Relaxed structures from a DFT study of an S vacancy near the interface of amorphous Al2O3 on monolayer MoS2

They can include metastable forms and reference structures, such as a clean host or a free molecule. Learned potentials proposed many of the starting structures, and made any amorphous part.

A reaction's end (Al60H8Mo16O94S31), relaxed in r2SCAN+rVV10:
209
Lattice="12.6898 0 0 0 10.9897 0 0 0 19.6064" pbc="T T T"
S 3.691 7.093 1.445
S 3.684 1.617 1.54
S 2.075 4.371 1.537
S 5.279 4.371 1.511
S 0.519 7.084 1.491
S 6.846 7.08 1.515
S 10.012 7.105 1.549
S 2.132 9.849 1.511
S 5.249 9.851 1.51
S 8.436 9.854 1.547
S 0.49 1.63 1.628
S 6.848 1.616 1.554
S 10.022 1.612 1.568
S 8.438 4.354 1.561
S 11.619 4.353 1.557
S 11.582 9.853 1.56
Mo 2.147 6.223 3.021
Mo 5.219 6.21 3.03
Mo 3.693 8.863 3.022
Mo 2.113 0.688 3.1
Mo 5.256 0.689 3.097
Mo 8.425 0.692 3.114
Mo 11.607 0.685 3.129
Mo 0.517 3.474 3.144
Mo 3.683 3.474 3.082
Mo 6.842 3.452 3.112
Mo 10.028 3.452 3.121
Mo 8.425 6.185 3.107
Mo 11.624 6.197 3.087
Mo 0.525 8.918 3.055
Mo 6.828 8.92 3.075
Mo 10.016 8.933 3.116
S 3.684 1.625 4.642
S 5.221 4.429 4.637
S 2.153 4.458 4.642
S 0.592 7.112 4.614
S 6.764 7.106 4.632
S 2.136 9.755 4.586
S 5.223 9.78 4.623
S 0.527 1.606 4.681
S 6.83 1.609 4.671
S 10.019 1.61 4.669
S 8.429 4.36 4.679
S 11.616 4.401 4.66
S 10.028 7.104 4.66
S 8.409 9.837 4.66
S 11.638 9.825 4.655
H 1.915 10.65 6.57
H 8.312 6.991 6.76
H 9.016 2.063 7.086
H 3.193 2.349 7.3
O 2.221 2.657 7.344
O 11.341 3.54 7.335
O 2.252 10.925 7.434
O 10.522 9.173 7.643
O 11.631 6.61 7.681
O 8.496 6.912 7.707
O 12.32 0.666 7.822
O 4.692 2.061 7.771
O 0.731 8.921 7.845
O 9.422 1.675 7.868
O 6.621 4.579 8.001
O 1.05 5.363 8.045
O 3.831 4.809 8.101
Al 11.98 4.921 8.111
Al 1.316 1.335 8.213
Al 11.221 2.052 8.171
Al 10.207 7.578 8.177
Al 11.973 9.896 8.206
Al 0.753 7.168 8.283
O 2.71 7.594 8.295
Al 5.226 3.627 8.397
O 4.521 9.913 8.428
Al 2.173 4.076 8.465
Al 2.502 9.399 8.453
Al 7.101 6.096 8.602
O 5.595 7.156 8.58
Al 5.131 0.634 8.689
Al 3.935 6.436 8.76
O 6.8 1.098 9.12
O 0.476 2.787 9.197
Al 8.515 1.426 9.396
Al 5.507 8.75 9.368
O 2.34 1.124 9.652
O 11.553 4.867 9.847
O 10.859 1.954 9.936
O 10.086 7.255 9.887
O 0.228 7.338 9.993
O 11.997 9.924 9.994
O 9.343 0.067 10.159
O 5.234 3.413 10.193
O 2.603 3.782 10.154
O 6.874 9.37 10.236
O 2.147 9.671 10.224
O 7.582 6.214 10.306
O 4.836 0.566 10.502
O 3.679 6.186 10.519
Al 1.593 2.402 10.643
O 7.997 2.598 10.635
Al 11.759 3.314 10.669
Al 11.515 6.441 10.745
Al 11.203 0.311 10.807
Al 3.104 0.164 10.947
Al 6.179 1.947 10.861
O 4.638 8.588 10.892
Al 0.563 8.878 10.895
Al 3.972 4.475 11.107
Al 8.215 10.128 11.083
Al 8.916 7.174 11.307
O 0.147 0.93 11.386
Al 3.406 7.58 11.637
Al 5.612 9.973 11.749
O 0.471 3.265 11.831
Al 6.819 5.637 11.78
O 9.15 8.862 11.841
O 7.038 0.204 11.993
O 10.538 3.567 12.023
O 2.594 1.693 12.137
Al 8.823 3.152 12.06
O 10.223 6.263 12.095
O 1.747 7.964 12.136
O 12.555 5.732 12.244
O 5.299 4.993 12.286
O 12.035 8.447 12.306
O 3.889 10.369 12.423
O 10.623 10.862 12.496
O 5.849 2.308 12.627
O 2.854 4.41 12.638
O 7.691 4.344 12.681
O 7.722 6.826 12.733
Al 0.739 1.563 12.91
Al 10.534 9.143 13.017
Al 0.986 4.459 13.088
Al 10.93 4.974 13.088
Al 0.446 7.201 13.129
O 8.807 1.834 13.201
O 6.194 9.05 13.19
O 3.996 7.156 13.32
Al 7.068 1.276 13.62
Al 3.194 2.733 13.614
Al 10.306 1.082 13.709
Al 6.07 3.848 13.69
O 1.402 0.06 13.8
Al 3.138 10.848 13.879
Al 3.369 5.622 14.019
O 11.989 1.578 14.085
O 1.464 2.884 14.133
Al 8.096 5.764 14.102
O 1.54 5.908 14.144
Al 4.901 8.417 14.172
O 12.167 4.378 14.303
O 9.626 4.839 14.309
O 4.321 3.915 14.485
O 9.457 8.684 14.465
O 3.733 1.322 14.661
O 12.08 7.185 14.663
O 6.865 2.648 14.823
O 6.543 5.286 14.806
Al 7.482 9.169 14.76
O 6.94 10.933 14.805
O 3.647 9.517 14.939
O 11.705 9.785 14.918
Al 0.247 10.987 15.108
O 9.768 0.466 15.219
Al 12.584 2.865 15.384
O 6.02 8.268 15.505
Al 0.052 5.676 15.66
O 8.454 6.609 15.715
O 3.632 5.901 15.818
Al 10.122 7.161 15.758
Al 9.905 4.38 16.033
Al 12.531 8.411 15.991
Al 10.029 9.832 16.025
O 10.798 2.853 16.227
O 1.135 9.669 16.231
O 0.499 1.33 16.264
Al 4.415 4.365 16.253
Al 4.079 1.469 16.413
O 11.004 5.706 16.398
O 8.244 9.654 16.432
O 0.671 4.15 16.476
Al 2.876 9.557 16.521
Al 7.066 0.053 16.648
Al 7.019 2.787 16.59
Al 7.09 5.546 16.593
O 0.961 7.039 16.617
Al 9.848 1.432 16.685
O 3.349 3.044 16.821
O 8.333 4.167 16.78
O 10.889 8.38 16.774
O 5.734 1.35 16.887
O 8.159 1.473 17.147
O 5.904 4.123 17.052
Al 2.631 6.649 17.119
O 3.012 0.231 17.209
Al 5.569 8.109 17.198
O 3.635 8.172 17.333
O 10.579 0.035 17.48
Al 1.96 3.849 17.621
Al 1.356 0.807 17.686
O 6.322 6.682 17.685
O 5.945 9.821 17.692
H 11.335 10.9 18.082
O 2.611 5.319 18.211
H 5.431 10.263 18.377
O 1.515 2.385 18.559
O 0.366 10.858 18.74
H 0.518 9.933 18.942
H 1.039 2.377 19.411

A reaction's end (Al60H10Mo16O94S31), relaxed in HSE06+D3(BJ):
211
Lattice="12.6898 0 0 0 10.9897 0 0 0 19.6064" pbc="T T T"
S 3.74 1.609 1.546
S 2.132 4.367 1.544
S 5.342 4.361 1.508
S 0.58 7.075 1.507
S 3.748 7.087 1.458
S 6.912 7.068 1.51
S 2.188 9.844 1.521
S 5.306 9.846 1.511
S 8.502 9.845 1.55
S 0.553 1.623 1.636
S 6.911 1.605 1.554
S 10.089 1.603 1.576
S 8.507 4.342 1.562
S 11.683 4.345 1.571
S 10.082 7.096 1.557
S 11.646 9.844 1.574
Mo 2.207 6.215 3.014
Mo 5.287 6.201 3.007
Mo 3.752 8.86 3.008
Mo 2.174 0.683 3.091
Mo 5.317 0.682 3.079
Mo 8.487 0.682 3.097
Mo 11.669 0.677 3.121
Mo 6.906 3.442 3.09
Mo 10.092 3.44 3.111
Mo 0.579 3.465 3.136
Mo 3.744 3.467 3.064
Mo 8.49 6.174 3.088
Mo 11.687 6.186 3.083
Mo 0.588 8.911 3.051
Mo 6.89 8.911 3.051
Mo 10.078 8.922 3.104
S 3.748 1.623 4.608
S 6.892 1.601 4.63
S 10.077 1.599 4.639
S 2.217 4.445 4.61
S 5.289 4.418 4.591
S 8.489 4.351 4.64
S 11.677 4.387 4.636
S 0.653 7.104 4.589
S 6.834 7.097 4.585
S 10.085 7.092 4.628
S 2.198 9.755 4.564
S 5.289 9.773 4.583
S 8.466 9.827 4.621
S 11.696 9.815 4.626
S 0.587 1.597 4.651
H 4.22 6.518 6.161
H 3.991 7.219 6.255
H 1.911 10.647 6.587
H 8.288 6.999 6.78
H 8.999 2.082 7.106
H 3.176 2.356 7.326
O 11.332 3.544 7.348
O 2.211 2.657 7.366
O 2.222 10.919 7.457
O 11.62 6.603 7.702
O 8.476 6.917 7.722
O 10.517 9.164 7.665
O 12.303 0.671 7.841
O 4.682 2.07 7.793
O 9.404 1.687 7.879
O 0.709 8.918 7.872
O 6.585 4.6 8.019
O 3.806 4.811 8.137
Al 11.972 4.916 8.131
O 1.037 5.366 8.072
Al 1.297 1.339 8.228
Al 11.206 2.06 8.181
Al 10.198 7.572 8.193
Al 11.957 9.898 8.228
Al 0.73 7.167 8.316
Al 5.204 3.635 8.421
O 2.676 7.606 8.363
O 4.501 9.928 8.441
Al 2.151 4.072 8.493
Al 2.46 9.405 8.491
Al 7.076 6.108 8.623
O 5.571 7.167 8.617
Al 5.113 0.645 8.709
Al 3.911 6.442 8.785
O 6.783 1.108 9.141
O 0.467 2.797 9.206
Al 8.499 1.433 9.408
Al 5.47 8.762 9.386
O 2.317 1.127 9.667
O 10.842 1.958 9.94
O 11.537 4.859 9.86
O 10.064 7.242 9.897
O 0.193 7.341 10.014
O 11.984 9.936 10.012
O 9.321 0.072 10.166
O 5.218 3.416 10.21
O 2.589 3.777 10.175
O 6.834 9.388 10.25
O 7.562 6.219 10.32
O 2.111 9.688 10.252
O 4.816 0.573 10.514
O 3.661 6.186 10.542
O 7.987 2.608 10.639
Al 1.57 2.403 10.657
Al 11.746 3.308 10.681
Al 11.187 0.322 10.812
Al 11.488 6.432 10.752
Al 6.171 1.953 10.865
O 4.599 8.602 10.903
Al 0.536 8.876 10.911
Al 3.084 0.172 10.957
Al 3.957 4.476 11.116
Al 8.188 10.134 11.082
Al 8.898 7.172 11.316
O 0.118 0.967 11.387
Al 3.378 7.584 11.643
Al 5.59 9.993 11.743
O 0.457 3.279 11.838
Al 6.802 5.642 11.79
O 9.125 8.865 11.831
O 7.023 0.216 11.99
O 10.522 3.568 12.024
O 2.57 1.696 12.148
Al 8.809 3.157 12.063
O 10.205 6.266 12.102
O 1.719 7.96 12.136
O 12.529 5.731 12.247
O 5.284 4.998 12.291
O 12.015 8.454 12.315
O 3.871 10.384 12.427
O 10.607 10.864 12.492
O 5.846 2.315 12.623
O 2.837 4.412 12.645
O 7.677 4.349 12.677
O 7.708 6.826 12.737
Al 0.718 1.578 12.914
Al 10.509 9.147 13.005
Al 0.966 4.466 13.093
Al 10.916 4.973 13.083
Al 0.419 7.198 13.122
O 8.798 1.837 13.195
O 6.175 9.065 13.175
O 3.971 7.168 13.321
Al 7.059 1.287 13.607
Al 3.165 2.745 13.616
Al 10.292 1.083 13.699
Al 6.055 3.848 13.681
O 1.376 0.072 13.791
Al 3.11 10.873 13.87
Al 3.35 5.628 14.008
O 11.968 1.585 14.079
O 1.438 2.893 14.132
Al 8.085 5.755 14.092
O 1.519 5.915 14.131
Al 4.875 8.444 14.149
O 12.149 4.382 14.299
O 9.612 4.831 14.297
O 9.437 8.691 14.448
O 4.308 3.915 14.473
O 3.705 1.337 14.655
O 12.053 7.186 14.653
Al 7.455 9.185 14.737
O 6.852 2.653 14.809
O 6.532 5.283 14.794
O 6.922 10.944 14.783
O 3.624 9.538 14.921
O 11.686 9.791 14.911
Al 0.226 0.002 15.099
O 9.751 0.468 15.203
Al 12.558 2.87 15.377
O 5.996 8.284 15.475
Al 0.027 5.68 15.648
O 8.449 6.6 15.695
Al 10.111 7.162 15.732
O 3.608 5.891 15.802
Al 9.885 4.385 16.019
Al 12.507 8.417 15.973
Al 10.006 9.832 16
O 10.772 2.856 16.216
Al 4.406 4.367 16.23
O 1.115 9.671 16.209
O 0.473 1.335 16.252
Al 4.06 1.477 16.401
O 10.984 5.708 16.384
O 8.22 9.663 16.403
O 0.649 4.153 16.462
Al 2.852 9.565 16.497
Al 7.045 0.061 16.619
Al 7.002 2.791 16.569
Al 7.075 5.545 16.572
O 0.937 7.044 16.594
Al 9.825 1.432 16.665
O 3.339 3.055 16.808
O 8.315 4.169 16.765
O 10.865 8.382 16.751
O 5.715 1.353 16.866
O 5.889 4.124 17.036
O 8.137 1.477 17.124
Al 2.605 6.65 17.091
O 2.987 0.238 17.187
Al 5.547 8.112 17.162
O 3.61 8.174 17.297
O 10.547 0.037 17.465
Al 1.945 3.86 17.596
O 6.301 6.688 17.646
Al 1.338 0.818 17.668
O 5.928 9.817 17.666
H 11.309 10.906 18.053
O 2.575 5.332 18.191
H 5.451 10.238 18.384
O 1.506 2.397 18.537
O 0.35 10.874 18.72
H 0.535 9.976 18.98
H 1.053 2.387 19.395

A reaction's end (Al60H10Mo16O94S31), relaxed in HSE06+D3(BJ):
211
Lattice="12.6898 0 0 0 10.9897 0 0 0 19.6064" pbc="T T T"
S 5.149 4.388 1.51
S 8.328 4.438 1.539
S 0.397 7.19 1.515
S 6.774 7.216 1.51
S 9.914 7.209 1.539
S 1.997 9.967 1.54
S 0.376 1.749 1.628
S 3.566 1.709 1.569
S 6.725 1.672 1.551
S 9.902 1.706 1.56
S 1.973 4.485 1.59
S 11.516 4.455 1.561
S 3.579 7.186 1.55
S 5.119 9.924 1.559
S 8.303 9.94 1.555
S 11.451 9.966 1.55
Mo 5.217 6.223 3.025
Mo 0.371 9.04 3.047
Mo 1.978 0.8 3.102
Mo 5.138 0.767 3.098
Mo 8.31 0.777 3.093
Mo 11.482 0.794 3.106
Mo 6.735 3.511 3.076
Mo 9.915 3.546 3.089
Mo 0.4 3.581 3.14
Mo 3.578 3.55 3.102
Mo 8.331 6.279 3.066
Mo 11.503 6.3 3.078
Mo 1.968 6.38 3.078
Mo 3.481 8.995 3.075
Mo 6.722 9.006 3.091
Mo 9.896 9.034 3.093
H 2.82 7.648 4.154
H 4.285 6.718 4.327
S 3.569 1.707 4.63
S 6.727 1.688 4.632
S 9.894 1.714 4.624
S 5.171 4.449 4.616
S 8.32 4.449 4.615
S 11.483 4.496 4.629
S 2.019 4.552 4.629
S 0.387 7.242 4.618
S 6.73 7.169 4.605
S 9.908 7.199 4.613
S 1.933 9.926 4.593
S 5.092 9.88 4.611
S 8.304 9.936 4.633
S 11.493 9.943 4.62
S 0.388 1.72 4.65
H 1.923 10.636 6.609
H 8.33 6.974 6.78
H 9.04 1.988 7.076
H 3.199 2.341 7.334
O 11.379 3.525 7.341
O 2.234 2.644 7.375
O 2.254 10.908 7.473
O 11.645 6.587 7.702
O 8.506 6.902 7.725
O 10.55 9.15 7.672
O 12.336 0.656 7.848
O 4.707 2.057 7.797
O 9.444 1.663 7.882
O 0.741 8.904 7.877
O 6.615 4.584 8.026
O 3.835 4.804 8.129
Al 12 4.9 8.132
O 1.064 5.354 8.076
Al 1.326 1.325 8.243
Al 11.241 2.046 8.183
Al 10.226 7.558 8.197
Al 11.989 9.884 8.236
Al 0.757 7.153 8.314
O 2.718 7.587 8.324
Al 5.231 3.623 8.421
O 4.534 9.915 8.445
Al 2.183 4.063 8.493
Al 2.499 9.387 8.488
Al 7.104 6.095 8.621
O 5.597 7.156 8.602
Al 5.144 0.632 8.712
Al 3.941 6.429 8.786
O 6.814 1.096 9.143
O 0.492 2.781 9.218
Al 8.534 1.421 9.411
Al 5.503 8.749 9.385
O 2.344 1.116 9.68
O 10.864 1.946 9.941
O 11.563 4.844 9.861
O 10.094 7.229 9.9
O 0.224 7.326 10.014
O 12.016 9.925 10.019
O 9.351 0.059 10.173
O 5.244 3.406 10.211
O 2.618 3.769 10.175
O 7.586 6.214 10.32
O 6.865 9.374 10.252
O 2.148 9.666 10.25
O 4.847 0.559 10.519
O 3.686 6.178 10.54
O 8.016 2.596 10.641
Al 1.601 2.395 10.665
Al 11.777 3.291 10.684
Al 11.213 0.31 10.817
Al 11.518 6.416 10.754
Al 6.201 1.944 10.866
O 4.632 8.588 10.904
Al 0.566 8.861 10.912
Al 3.116 0.156 10.96
Al 3.985 4.466 11.119
Al 8.217 10.121 11.088
Al 8.927 7.16 11.318
O 0.14 0.96 11.395
Al 3.406 7.576 11.646
Al 5.62 9.98 11.746
O 0.487 3.271 11.844
Al 6.83 5.632 11.791
O 9.155 8.852 11.837
O 7.051 0.202 11.995
O 10.552 3.553 12.028
Al 8.837 3.146 12.066
O 10.232 6.25 12.102
O 1.747 7.949 12.139
O 2.599 1.685 12.157
O 12.556 5.72 12.25
O 5.311 4.989 12.293
O 12.043 8.442 12.318
O 3.897 10.368 12.432
O 10.634 10.852 12.498
O 5.875 2.304 12.624
O 2.864 4.403 12.648
O 7.704 4.339 12.677
O 7.736 6.816 12.738
Al 0.744 1.57 12.92
Al 10.539 9.135 13.011
Al 0.993 4.457 13.098
Al 10.943 4.96 13.086
Al 0.447 7.187 13.126
O 8.824 1.826 13.199
O 6.201 9.053 13.181
O 3.998 7.16 13.324
Al 7.085 1.277 13.611
Al 3.191 2.736 13.623
Al 10.319 1.074 13.703
Al 6.082 3.838 13.684
O 1.401 0.062 13.798
Al 3.136 10.864 13.874
Al 3.377 5.619 14.011
O 11.994 1.577 14.086
O 1.465 2.885 14.139
Al 8.111 5.745 14.094
O 1.547 5.906 14.135
Al 4.899 8.437 14.155
O 12.175 4.375 14.304
O 9.638 4.82 14.299
O 4.333 3.906 14.478
O 9.465 8.68 14.455
O 3.731 1.327 14.661
O 12.082 7.179 14.657
Al 7.479 9.176 14.743
O 6.877 2.643 14.812
O 6.558 5.273 14.795
O 6.946 10.935 14.789
O 3.646 9.53 14.927
O 11.713 9.783 14.916
Al 0.25 10.986 15.106
O 9.776 0.459 15.207
Al 12.583 2.863 15.383
O 6.018 8.28 15.483
Al 0.051 5.673 15.653
O 8.473 6.59 15.697
Al 10.133 7.156 15.737
O 3.634 5.884 15.805
Al 9.909 4.378 16.022
Al 12.532 8.409 15.976
Al 10.03 9.825 16.006
O 10.796 2.848 16.221
Al 4.426 4.357 16.238
O 1.136 9.666 16.224
O 0.499 1.329 16.258
Al 4.082 1.467 16.409
O 11.007 5.701 16.387
O 8.245 9.654 16.407
O 0.672 4.147 16.47
Al 2.875 9.558 16.505
Al 7.068 0.051 16.626
Al 7.025 2.781 16.572
Al 7.099 5.535 16.573
O 0.963 7.037 16.599
Al 9.847 1.425 16.668
O 3.36 3.044 16.816
O 8.339 4.159 16.767
O 10.89 8.375 16.756
O 5.737 1.342 16.87
O 5.912 4.114 17.037
O 8.159 1.468 17.128
Al 2.632 6.642 17.095
O 3.007 0.231 17.198
Al 5.572 8.104 17.171
O 3.635 8.167 17.304
O 10.568 0.031 17.47
Al 1.968 3.852 17.606
O 6.324 6.677 17.647
Al 1.357 0.814 17.678
O 5.955 9.807 17.681
H 11.332 10.91 18.057
O 2.607 5.323 18.193
H 5.481 10.225 18.403
O 1.525 2.392 18.551
O 0.353 10.882 18.73
H 0.51 9.967 18.945
H 1.031 2.397 19.386

A reaction's end (Al60H8Mo16O94S31), relaxed in HSE06+D3(BJ):
209
Lattice="12.6898 0 0 0 10.9897 0 0 0 19.6064" pbc="T T T"
S 5.187 4.49 1.54
S 0.431 7.194 1.527
S 3.597 7.207 1.496
S 6.75 7.191 1.544
S 2.046 9.961 1.548
S 5.154 9.963 1.538
S 0.402 1.75 1.639
S 3.595 1.734 1.567
S 6.756 1.732 1.575
S 9.932 1.728 1.59
S 1.98 4.491 1.567
S 8.346 4.469 1.584
S 11.527 4.469 1.586
S 9.924 7.218 1.577
S 8.344 9.965 1.57
S 11.495 9.968 1.583
Mo 2.051 6.334 3.045
Mo 5.131 6.323 3.049
Mo 3.603 8.982 3.043
Mo 2.021 0.809 3.104
Mo 5.166 0.804 3.101
Mo 8.333 0.806 3.113
Mo 11.518 0.802 3.129
Mo 0.422 3.587 3.15
Mo 3.591 3.59 3.088
Mo 6.751 3.566 3.116
Mo 9.936 3.566 3.125
Mo 8.334 6.298 3.113
Mo 11.533 6.309 3.099
Mo 0.433 9.034 3.066
Mo 6.737 9.034 3.082
Mo 9.927 9.048 3.119
S 3.596 1.742 4.625
S 9.925 1.723 4.648
S 5.132 4.537 4.626
S 2.058 4.559 4.635
S 0.493 7.228 4.608
S 6.681 7.222 4.622
S 9.936 7.219 4.644
S 2.037 9.885 4.576
S 5.139 9.901 4.614
S 11.544 9.944 4.638
S 8.319 9.953 4.641
S 0.434 1.721 4.663
S 6.741 1.722 4.651
S 8.338 4.473 4.662
S 11.519 4.51 4.652
H 1.96 10.614 6.593
H 8.356 6.947 6.776
H 9.062 1.967 7.076
H 3.219 2.315 7.33
O 11.395 3.498 7.338
O 2.254 2.618 7.37
O 2.275 10.882 7.465
O 11.664 6.561 7.697
O 8.525 6.875 7.722
O 10.567 9.124 7.667
O 12.355 0.629 7.842
O 4.727 2.029 7.791
O 9.463 1.636 7.88
O 0.759 8.877 7.87
O 6.633 4.558 8.015
O 3.853 4.776 8.125
Al 12.018 4.874 8.127
O 1.083 5.326 8.07
Al 1.346 1.298 8.236
Al 11.261 2.019 8.181
Al 10.246 7.532 8.193
Al 12.008 9.858 8.229
Al 0.777 7.126 8.306
O 2.736 7.56 8.32
Al 5.25 3.596 8.415
O 4.555 9.888 8.437
Al 2.201 4.037 8.489
Al 2.517 9.359 8.479
Al 7.123 6.067 8.616
O 5.616 7.128 8.596
Al 5.164 0.604 8.705
Al 3.96 6.402 8.78
O 6.833 1.069 9.136
O 0.51 2.753 9.212
Al 8.552 1.392 9.406
Al 5.523 8.721 9.378
O 2.363 1.088 9.673
O 10.885 1.918 9.938
O 11.583 4.817 9.856
O 10.114 7.202 9.896
O 0.244 7.298 10.007
O 12.035 9.897 10.012
O 9.37 0.031 10.168
O 5.264 3.379 10.204
O 2.636 3.74 10.17
O 6.885 9.346 10.245
O 2.167 9.638 10.243
O 7.605 6.184 10.314
O 4.866 0.532 10.512
O 3.705 6.15 10.534
O 8.035 2.568 10.635
Al 1.619 2.366 10.659
Al 11.795 3.265 10.679
Al 11.537 6.39 10.749
Al 11.233 0.281 10.812
Al 6.22 1.916 10.861
O 4.652 8.56 10.896
Al 0.586 8.833 10.906
Al 3.134 0.128 10.953
Al 4.003 4.438 11.113
Al 8.237 10.092 11.083
Al 8.946 7.132 11.313
O 0.162 0.93 11.389
Al 3.426 7.548 11.639
Al 5.639 9.952 11.739
O 0.506 3.241 11.838
Al 6.849 5.602 11.785
O 9.174 8.824 11.832
O 7.07 0.174 11.988
O 10.57 3.527 12.022
O 2.618 1.657 12.15
Al 8.856 3.118 12.06
O 10.252 6.223 12.098
O 1.766 7.921 12.133
O 12.576 5.692 12.244
O 5.33 4.961 12.287
O 12.063 8.413 12.311
O 3.916 10.339 12.424
O 10.654 10.823 12.492
O 5.894 2.276 12.618
O 2.883 4.374 12.642
O 7.723 4.31 12.671
O 7.755 6.786 12.732
Al 0.763 1.541 12.915
Al 10.559 9.107 13.006
Al 1.012 4.428 13.092
Al 10.962 4.932 13.08
Al 0.467 7.159 13.121
O 8.843 1.797 13.192
O 6.221 9.025 13.173
O 4.017 7.131 13.318
Al 7.105 1.248 13.604
Al 3.21 2.707 13.616
Al 10.338 1.044 13.698
Al 6.101 3.809 13.678
O 1.421 0.034 13.791
Al 3.155 10.835 13.866
Al 3.397 5.59 14.005
O 12.013 1.548 14.08
O 1.484 2.856 14.133
Al 8.13 5.715 14.088
O 1.566 5.878 14.128
Al 4.919 8.408 14.148
O 12.194 4.346 14.298
O 9.656 4.79 14.293
O 9.484 8.65 14.448
O 4.353 3.877 14.471
O 3.75 1.298 14.654
O 12.102 7.15 14.651
Al 7.499 9.146 14.736
O 6.896 2.613 14.806
O 6.577 5.243 14.79
O 6.965 10.905 14.781
O 3.669 9.503 14.921
O 11.73 9.754 14.91
Al 0.271 10.954 15.1
O 9.793 0.429 15.2
Al 12.602 2.833 15.377
O 6.039 8.248 15.475
Al 0.07 5.643 15.647
O 8.492 6.56 15.691
Al 10.152 7.127 15.73
O 3.653 5.854 15.799
Al 9.928 4.348 16.016
Al 12.551 8.379 15.973
Al 10.05 9.795 16.001
O 10.815 2.818 16.215
Al 4.447 4.328 16.23
O 1.158 9.632 16.206
O 0.518 1.298 16.252
Al 4.101 1.437 16.401
O 11.026 5.671 16.38
O 8.263 9.623 16.401
O 0.691 4.117 16.464
Al 2.894 9.529 16.496
Al 7.088 0.021 16.618
Al 7.045 2.752 16.566
Al 7.118 5.506 16.568
O 0.982 7.005 16.594
Al 9.867 1.394 16.662
O 10.909 8.344 16.75
O 3.38 3.014 16.809
O 8.358 4.13 16.762
O 5.756 1.312 16.864
O 5.932 4.085 17.032
O 8.178 1.438 17.122
Al 2.651 6.613 17.089
O 3.026 0.201 17.193
Al 5.592 8.074 17.162
O 3.655 8.137 17.295
O 10.586 10.988 17.464
Al 1.989 3.824 17.597
O 6.345 6.649 17.642
Al 1.377 0.788 17.674
O 5.974 9.777 17.673
H 11.355 10.869 18.045
O 2.627 5.293 18.187
H 5.484 10.205 18.378
O 1.549 2.366 18.548
O 0.359 10.857 18.708
H 0.571 9.992 19.05
H 1.038 2.37 19.373
